Relaxed structures: amorphous P15Ge10Te40Se35

A learned potential made each cell by melting and quenching, and DFT then relaxed it at 0 K.

A cell of the glass, with its volume free (Ge10P14Se34Te39), relaxed in r2SCAN+rVV10:
97
Lattice="14.5448 0 0 0 14.5448 0 0 0 14.5448" pbc="T T T"
Te 14.15 9.339 0.193
Te 12.835 6.887 0.286
Se 11.524 0.41 0.366
Se 10.968 3.895 0.74
P 5.528 3.32 0.809
Te 6.866 1.24 1.201
Te 3.164 2.546 1.252
P 2.478 4.969 1.401
Te 9.969 7.915 1.566
Te 1.85 8.752 1.839
Te 5.394 11.977 1.876
Te 1.062 14.175 1.904
Te 13.509 12.129 2.053
Te 8.282 11.464 2.466
Ge 11.791 0.884 2.698
Te 11.094 10.178 2.744
P 4.024 5.783 2.802
Te 7.464 8.659 2.768
P 5.545 4.127 2.901
Te 7.677 5.493 2.892
Te 13.789 6.417 2.906
Te 13.929 2.356 2.996
Te 5.286 14.442 3.082
Se 9.926 1.913 3.783
Se 12.103 13.371 3.845
Te 4.254 9.499 4.098
Te 11.736 5.155 4.224
Te 2.877 12.006 4.277
P 3.043 4.711 4.508
Se 0.101 9.375 4.831
Se 1.128 5.613 5.311
Se 8.503 13.95 5.448
Se 2.677 1.652 5.46
P 10.336 0.711 5.719
Te 13.335 2.592 5.698
Te 10.205 7.082 5.657
Te 8.068 5.41 5.75
Se 7.107 10.798 5.828
Se 14.218 0.156 6.146
Se 4.532 5.056 6.172
Ge 1.364 7.873 6.164
Se 6.173 1.439 6.282
Se 3.703 8.415 6.307
Te 1.098 11.365 6.262
Se 11.314 11.173 6.53
Ge 9.072 11.966 6.647
Ge 4.297 2.764 6.838
P 1.589 0.669 7.188
Se 9.874 2.201 7.411
Se 5.846 12.025 7.383
Ge 7.608 1.936 8.096
Te 7.114 8.238 8.214
Se 2.419 13.514 8.18
P 1.219 2.52 8.394
Te 0.265 7.942 8.567
Se 12.497 4.624 8.681
Se 12.155 13.848 8.709
P 11.311 11.697 8.805
P 0.195 5.414 8.872
Se 3.422 2.806 9.048
Se 9.029 12.054 8.994
Se 7.078 3.96 9.238
Te 11.276 8.177 9.228
Ge 5.915 10.36 9.154
Se 3.545 10.056 9.468
Se 6.985 0.375 9.802
Se 0.321 1.434 10.158
Te 8.774 7.469 10.25
Se 3.988 6.492 10.503
P 11.699 3.675 10.571
Te 14.319 11.178 10.627
Ge 6.734 2.389 11.054
Se 0.637 5.275 11.092
P 3.877 8.516 11.076
Te 11.448 14.221 11.092
Te 3.649 0.347 11.375
Ge 13.903 3.297 11.367
Te 12.846 8.918 11.433
Se 6.563 10.936 11.395
Se 11.07 5.447 11.888
P 5.937 8.817 12.002
Se 4.68 2.519 12.27
Se 2.138 9.07 12.419
Te 13.763 13.128 12.404
Te 8.793 2.032 12.595
Te 10.734 10.944 13.278
Ge 9.479 4.394 13.425
Te 9.324 8.517 13.362
Te 4.306 13.226 13.441
Se 14.127 2.701 13.697
P 11.879 2.367 13.839
Se 3.347 5.634 13.929
Te 7.552 5.905 14.075
Se 5.409 8.978 14.233
Ge 3.196 8.009 14.264
Te 8.558 12.29 14.322
Te 1.94 12.345 14.488

A cell of the glass, with its volume free (Ge10P16Se36Te41), relaxed in r2SCAN+rVV10:
103
Lattice="14.853 0 0 0 14.853 0 0 0 14.853" pbc="T T T"
Te 8.642 1.112 0.102
P 0.967 4.647 0.472
Te 8.366 7.537 0.601
P 0.018 1.349 0.676
Se 4.234 7.479 0.657
P 0.756 12.954 0.671
Se 1.978 2.646 0.77
Te 1.178 9.302 1.04
Te 7.128 11.858 0.955
Se 11.824 13.204 1.334
Te 3.088 13.809 1.344
Se 9.544 9.994 1.66
P 5.996 8.034 1.826
P 13.616 9.812 1.827
Se 6.327 0.381 1.996
Se 14.11 4.57 2.024
P 12.655 7.828 2.048
Te 6.035 2.889 2.168
Se 11.689 1.518 2.365
Se 0.349 0.131 2.481
Te 10.714 3.813 2.568
P 14.446 6.723 2.773
Se 5.743 9.918 2.861
Te 3.068 6.066 2.958
Ge 12.247 12.493 3.564
Te 5.984 6.211 3.714
Te 3.094 12.092 3.671
P 10.136 9.781 3.809
Se 13.851 10.746 3.844
Te 8.184 3.128 3.97
Te 8.522 0.424 4.138
Se 8.414 7.217 4.365
Te 2.93 2.141 4.47
Se 10.183 11.941 4.62
Ge 12.35 1.241 4.658
P 8.203 9.415 4.844
Se 14.137 6.686 4.986
Se 14.217 2.65 5.201
Se 13.228 13.934 5.173
Te 2.603 4.71 5.406
Se 2.376 13.69 5.508
Se 5.137 1.611 5.644
Se 6.171 12.678 5.595
Te 11.789 5.749 5.654
Te 3.248 9.78 5.942
Te 10.262 1.607 6.172
Ge 4.536 14.3 6.385
Te 5.445 5.318 6.576
Ge 9.295 9.491 6.974
P 14.304 1.49 7.172
Te 11.877 9.647 7.172
Te 5.602 9.126 7.326
Te 8.11 5.571 7.508
P 6.433 11.565 7.519
Se 0.099 11.725 7.669
Se 1.649 1.791 7.816
Te 12.165 7.065 8.035
Se 8.609 11.627 7.979
Ge 1.732 10.1 8.059
Se 7.118 0.479 8.334
Te 12.936 3.134 8.49
Se 0.955 7.854 8.513
P 5.003 14.52 8.68
Te 8.228 7.999 8.859
Se 11.999 12.927 9.088
P 5.207 12.424 9.162
Se 4.857 3.53 9.274
Te 9.232 3.454 9.708
Ge 6.891 2.368 9.79
Se 1.525 4.571 9.913
Ge 1.095 2.222 10.135
Se 4.329 6.899 10.07
Te 14.124 11.93 10.218
Se 2.682 10.487 10.259
Ge 2.321 8.159 10.402
P 10.365 10.223 10.643
Te 13.504 1.599 10.704
P 10.672 12.416 10.851
Te 10.08 1.077 10.987
Te 12.515 8.968 11.115
Te 6.703 12.864 11.275
Te 11.109 6.545 11.392
Ge 4.354 2.772 11.479
Se 2.592 1.199 11.668
Se 7.035 6.104 11.757
Te 6.848 10.138 11.817
Se 6.399 1.732 12.05
Ge 1.517 5.183 12.188
P 4.955 6.852 12.226
Se 12.305 12.865 12.386
Se 1.346 7.556 12.477
Se 9.264 10.022 12.64
Te 3.895 4.634 13.345
Se 14.638 4.119 13.387
Te 10.921 1.798 13.474
Te 1.326 11.059 13.763
Te 8.645 13.369 13.919
Se 0.313 14.503 13.925
Te 7.449 5.137 14.12
Te 10.861 6.165 14.148
Te 13.291 7.534 14.513
Te 12.515 11.206 14.618
Te 4.592 12.053 14.614

A cell of the glass, with its volume free (Ge10P14Se34Te39), relaxed in r2SCAN+rVV10:
97
Lattice="14.5175 0 0 0 14.5175 0 0 0 14.5175" pbc="T T T"
Te 7.668 8.937 0.124
Se 11.944 8.758 0.397
Ge 3.176 3.224 0.732
Te 5.813 7.068 0.803
Te 7.537 4.811 0.992
Ge 14.011 7.895 1.215
Se 3.741 9.647 1.236
Te 1.939 13.37 1.175
Te 13.04 0.082 1.553
Se 9.841 5.864 1.654
Te 4.491 12.047 1.748
Te 9.71 2.306 1.993
Se 2.864 5.192 2.077
Se 13.36 5.776 2.09
Se 3.466 1.322 2.231
Te 7.695 10.634 2.288
Te 9.293 14.067 2.296
Se 0.239 9.411 2.917
Ge 0.794 5.134 3.289
Te 6.701 14.358 3.35
Te 13.811 12.852 3.56
Se 0.133 2.909 3.825
P 2.051 8.321 3.8
Te 11.436 9.467 3.983
Ge 2.305 2.049 4.184
Te 8.748 8.956 4.32
Te 8.78 2.548 4.599
Te 7.121 5.333 4.92
Te 5.554 7.767 4.921
Te 11.541 12.102 4.997
Se 2.781 10.024 5.085
Te 6.938 12.337 5.205
Se 3.852 3.542 5.257
Te 1.136 6.597 5.43
Se 2.034 0.07 5.498
P 4.299 0.245 5.865
Te 12.161 0.972 5.883
Te 10.943 3.54 6.109
Te 9.289 6.398 6.183
Te 0.662 10.862 6.352
P 4.202 2.129 7.039
Te 12.312 8.045 7.011
Te 6.49 9.209 7.067
Se 8.337 13.285 7.131
Se 6.498 2.24 7.23
P 10.723 9.949 7.588
Se 4.461 13.511 7.786
Te 0.718 2.747 7.96
Te 13.23 4.579 8
Ge 6.586 0.027 8.19
Te 13.302 0.56 8.302
P 12.359 11.049 8.506
Se 2.539 4.837 8.565
Se 5.808 5.651 8.685
Te 1.356 12.187 8.751
Te 4.44 9.483 8.871
Se 9.882 6.091 9.089
Se 1.008 8.113 9.26
P 9.385 9.489 9.284
P 13.3 7.663 9.438
Se 11.202 12.67 9.535
Ge 7.737 5.836 10.057
Te 2.405 1.253 10.165
Ge 5.094 7.338 10.213
P 12.557 9.597 10.162
P 9.254 11.578 10.218
Te 11.104 3.709 10.424
Se 6.839 0.399 10.524
Ge 1.247 10.201 10.451
Ge 2.355 4.84 10.881
P 10.646 8.806 10.989
P 5.333 13.343 11.189
Se 7.395 3.85 11.296
Se 7.163 7.733 11.378
Se 0.042 4.957 11.521
Te 12.679 1.629 11.61
Te 1.169 13.856 11.596
Se 13.769 10.438 11.819
P 3.187 2.89 11.95
Se 3.603 6.582 11.907
Se 3.135 10.286 11.93
Se 9.933 10.613 12.223
Se 6.528 11.747 12.199
Te 9.452 3.9 12.77
Te 10.165 14.504 12.807
Se 4.469 14.365 13.061
P 1.716 2.493 13.517
P 0.231 4.176 13.645
Se 12.865 2.883 13.879
Te 10.848 6.629 13.882
Se 6.388 0.804 14.034
Se 1.115 7.613 13.989
Ge 2.112 9.768 14.038
Te 11.999 12.897 14.063
Te 7.879 13.061 14.11
Se 5.187 3.607 14.163
Se 0.546 11.496 14.466

A cell of the glass, with its volume free (Ge10P16Se36Te41), relaxed in r2SCAN+rVV10:
103
Lattice="14.8499 0 0 0 14.8499 0 0 0 14.8499" pbc="T T T"
Te 0.274 1.33 0.199
Se 13.275 9.402 0.154
P 13.479 5.968 0.278
Se 8.763 13.305 0.276
Se 6.824 1.876 0.531
Te 10.603 3.293 0.485
Te 2.443 10.442 0.497
Se 0.874 6.487 0.617
Te 1.607 13.795 0.558
Te 4.554 0.491 0.796
Se 3.848 8.413 1.268
Se 7.805 9.121 1.824
Se 11.405 0.397 1.867
Te 7.014 5.252 2.003
P 9.212 14.558 2.132
Se 3.538 2.214 2.342
Te 13.423 8.386 2.475
Se 13.132 12.081 2.509
Se 14.151 3.929 2.74
Te 11.611 4.055 3.006
Se 6.073 12.137 2.955
Te 14.651 1.381 3.103
Te 0.632 13.007 3.064
Te 9.373 7.604 3.397
Se 11.269 9.339 3.419
P 9.926 12.831 3.379
P 11.977 13.787 3.526
Te 3.019 5.721 3.608
Ge 3.524 8.249 3.604
Te 8.319 3.558 3.7
Ge 6.821 10.024 3.753
Se 1.704 9.633 4.293
Ge 4.084 1.34 4.464
Se 6.388 0.747 4.62
Ge 5.457 13.437 4.827
Se 3.168 14.03 5.041
Se 5.38 8.657 5.059
Se 8.618 10.006 5.422
Se 9.274 13.721 5.397
Se 11.038 6.327 5.453
Te 4.705 4.843 5.674
Se 14.254 7.332 5.757
Ge 9.32 4.701 5.859
Te 14.484 4.612 5.995
Se 3.225 2.812 6.123
P 1.437 8.267 6.112
Te 0.149 1.51 6.222
Te 13.979 12.687 6.298
P 8.215 11.994 6.444
Te 10.605 2.479 6.476
Te 12.143 10.713 6.681
Se 6.038 12.341 6.889
P 2.425 11.516 7.238
Se 7.96 5.64 7.501
Te 13.127 0.153 7.732
P 0.948 9.91 7.66
Te 8.503 1.323 7.941
Te 10.442 7.39 8
Te 6.488 3.245 8.348
Se 9.238 12.081 8.467
P 1.79 13.299 8.511
Te 14.714 4.981 8.745
Se 3.189 7.308 8.84
Te 12.643 8.928 8.807
P 3.823 10.89 8.933
Te 5.386 0.689 8.995
P 2.343 9.289 9.273
Te 3.467 3.941 9.64
Te 10.801 3.701 9.741
Se 14.84 12.736 9.783
Te 13.423 2.883 9.913
P 7.599 12.477 10.08
P 3.186 12.614 10.217
Te 6.823 10.059 10.594
Te 9.268 7.41 10.831
Ge 3.497 6.182 11.141
Te 6.422 6.651 11.197
Se 1.39 9.609 11.319
P 1.415 11.909 11.41
Ge 5.578 1.418 11.475
Se 9.321 12.82 11.509
Se 1.816 1 11.567
Se 1.056 6.383 11.551
P 10.175 10.646 11.601
P 3.388 2.416 11.675
Te 7.271 3.341 11.92
Te 11.006 5.556 11.855
Te 12.585 11.232 11.896
Te 9.411 1.341 12.144
Se 5.869 14.229 12.698
Se 11.994 0.514 12.912
Te 4.01 10.707 13.113
Ge 7.381 9.82 13.176
Ge 1.132 5.126 13.517
Se 12.93 7.546 13.508
Te 3.459 3.953 13.719
Se 13.814 4.118 13.721
Se 9.689 10.029 13.735
Te 6.386 7.471 13.819
Ge 7.763 0.27 13.93
Te 12.363 13.119 13.933
Se 6.144 11.486 14.325
Te 8.972 5.446 14.781

A cell of the glass, with its volume free (Ge10P14Se34Te39), relaxed in r2SCAN+rVV10:
97
Lattice="14.5353 0 0 0 14.5353 0 0 0 14.5353" pbc="T T T"
Te 11.909 5.06 0.384
Te 6.217 0.592 0.928
P 11.261 11.737 0.949
Te 12.287 1.122 0.98
Ge 0.879 10.63 1.056
Se 9.061 11.516 1.249
Te 9.666 3.568 1.389
Te 2.771 2.726 1.488
Se 13.833 8.887 1.541
Te 5.54 4.187 1.744
Te 5.645 12.532 1.698
Se 4.174 6.388 1.81
Te 13.586 3.37 1.945
Te 8.042 5.769 2.045
Te 3.088 9.629 2.001
Se 0.402 12.7 2.161
Ge 12.13 10.188 2.522
Se 10.594 8.512 3.196
Se 6.751 8.752 3.181
Ge 8.793 10.016 3.153
Te 11.369 14.361 3.246
Te 8.728 0.373 3.284
Se 0.954 5.928 3.286
P 3.223 5.944 3.827
Se 3.436 14.123 3.981
Te 10.886 3.798 4.133
P 1.731 9.119 4.067
Ge 0.11 12.123 4.454
Se 12.588 10.974 4.726
Te 5.626 0.504 4.907
Te 8.422 2.84 4.913
P 3.312 7.843 4.994
Se 8.75 11.336 5.144
P 6.502 11.62 5.148
Ge 6.988 7.942 5.478
Se 1.936 10.934 5.456
Ge 0.279 5.978 5.6
Se 2.584 2.873 5.679
Se 12.941 7.439 5.691
Te 14.219 14.332 5.745
Ge 2.152 0.514 5.764
Se 5.954 5.911 6.052
Se 9.142 7.368 6.187
Se 14.191 3.827 6.396
P 8.209 5.224 6.399
Se 6.287 13.289 6.658
Se 2.203 6.924 6.751
Te 5.778 9.861 6.937
Te 11.717 4.46 7.003
Ge 3.427 2.406 7.849
Se 3.144 0.04 7.888
Se 10.399 13.001 7.927
Se 5.736 2.93 8.019
Ge 12.969 8.161 8.011
Se 13.093 10.476 8.127
Te 11.204 1.944 8.203
Se 8.705 4.571 8.387
Te 10.235 10.513 8.604
Te 13.656 1.302 9.126
Te 7.321 10.673 9.057
Te 2.819 10.81 9.086
Se 0.028 6.867 9.193
Se 11.175 7.372 9.416
Se 2.221 3.647 9.451
Se 7.816 0.38 9.593
P 10.022 14.271 9.778
P 5.448 4.316 9.852
Te 0.584 12.12 9.89
Te 4.83 7.092 10.251
P 12.813 6.155 10.525
Se 7.411 7.339 10.499
Te 1.657 0.023 10.938
P 7.338 3.821 10.928
P 3.878 3.207 11.016
Se 2.095 6.112 11.312
P 9.721 12.705 11.347
Te 3.984 9.669 11.374
Te 10.51 2.788 11.494
Ge 7.16 0.374 11.904
Te 13.139 2.597 11.882
Se 11.916 12.645 11.876
P 7.309 5.742 12.12
Te 4.999 13.312 12.088
Te 1.372 8.542 12.484
Se 9.504 9.763 12.48
P 3.543 4.873 12.563
Se 6.613 2.593 12.738
Te 9.776 5.808 12.674
Te 13.272 7.195 12.826
Te 0.082 0.261 13.146
Se 9.035 14.042 13.088
Te 11.848 10.334 13.203
Se 0.791 11.168 13.328
Te 6.097 11.399 13.743
Te 1.566 4.135 13.955
Te 3.685 0.704 14.245
Te 8.889 7.933 14.328

A cell of the glass, with its volume free (Ge10P16Se36Te41), relaxed in r2SCAN+rVV10:
103
Lattice="14.8656 0 0 0 14.8656 0 0 0 14.8656" pbc="T T T"
Te 5.185 11.322 0.226
Te 2.071 0.11 0.328
Te 14.18 14.467 0.298
Se 8.515 5.916 0.448
Se 12.937 11.401 0.593
P 9.041 14.162 0.583
Se 10.306 1.229 0.72
Te 7.674 10.194 0.655
Se 12.028 4.266 0.823
Se 6.937 2.851 1.02
Se 2.275 8.659 1.032
Se 10.706 8.315 1.298
Se 1.622 11.843 1.262
Te 5.118 1.183 1.633
Te 0.958 3.022 1.947
Se 5.631 7.455 1.932
P 14.413 12.534 1.934
Te 0.14 5.639 2.009
Te 2.854 6.491 2.229
Ge 12.178 9.853 2.243
Se 9.944 13.027 2.296
Ge 8.767 2.02 2.38
Ge 7.442 5.723 2.704
P 11.76 4.279 2.927
Te 7.803 11.433 3.123
P 9.598 4.102 3.218
Se 14.244 9.106 3.255
Te 2.922 11.352 3.508
Te 4.082 2.513 3.822
Se 11.833 0.602 3.945
P 12.19 6.345 3.853
Te 3.552 14.032 3.969
Se 8.751 7.578 4.105
Te 7.9 0.317 4.175
Se 11.39 10.789 4.279
Te 5.672 9.837 4.509
Ge 12.676 2.743 4.593
P 10.243 6.337 5.087
P 0.159 0.302 5.168
P 13.083 9.522 5.196
Se 0.125 2.609 5.283
P 9.453 4.271 5.394
Te 6.454 2.225 5.472
Se 13.771 5.852 5.46
P 2.018 14.242 5.941
Ge 11.692 0.03 6.243
P 11.31 3.554 6.387
Te 14.577 11.213 6.372
Te 3.876 6.207 6.495
Te 7.429 10.574 6.547
Se 10.406 12.946 6.768
Te 6.553 6.561 6.981
Se 3.569 3.732 7.093
Se 10.529 7.298 7.089
Se 13.912 14.647 7.115
Te 0.893 8.893 7.266
Te 6.14 12.864 7.338
Se 10.504 1.726 7.445
Se 3.146 0.549 7.46
Ge 12.74 6.47 7.554
Te 3.917 11.23 7.754
Se 13.864 8.138 8.833
Te 7.89 3.997 9.036
P 10.864 13.123 9.018
Se 12.39 4.712 9.137
Te 2.325 13.074 9.135
Te 6.916 8.035 9.245
Ge 2.581 3.969 9.261
Te 12.782 11.461 9.282
Se 0.73 2.471 9.43
Se 1.369 6.018 9.381
P 9.319 11.565 9.473
Ge 14.545 4.488 10.108
Te 5.243 0.601 10.24
Te 1.417 10.711 10.585
Se 7.764 12.767 10.652
Te 13.126 0.467 10.783
Te 9.026 2.329 10.929
Te 7.268 5.923 11.029
Se 3.965 3.639 11.177
P 10.055 10.797 11.437
Se 9.636 8.695 11.518
Se 0.655 14.62 11.486
Te 4.202 13.327 11.677
Se 12.172 11.521 11.805
Te 3.819 9.436 11.878
Te 11.844 6.65 12.141
P 4.091 5.717 12.16
Te 6.746 1.655 12.331
Te 13.833 4.607 12.711
P 8.579 12.03 12.691
Te 0.357 12.35 12.674
Te 12.412 2.091 12.808
Se 0.053 9.112 12.766
Se 6.365 8.344 12.961
Se 2.006 5.88 13.181
Ge 2.093 8.234 13.517
Se 10.118 13.53 13.492
Se 5.186 4.778 13.928
Te 6.059 13.725 13.883
Te 1.839 2.658 14.184
Te 12.763 8.194 14.209
Ge 6.377 6.718 14.666
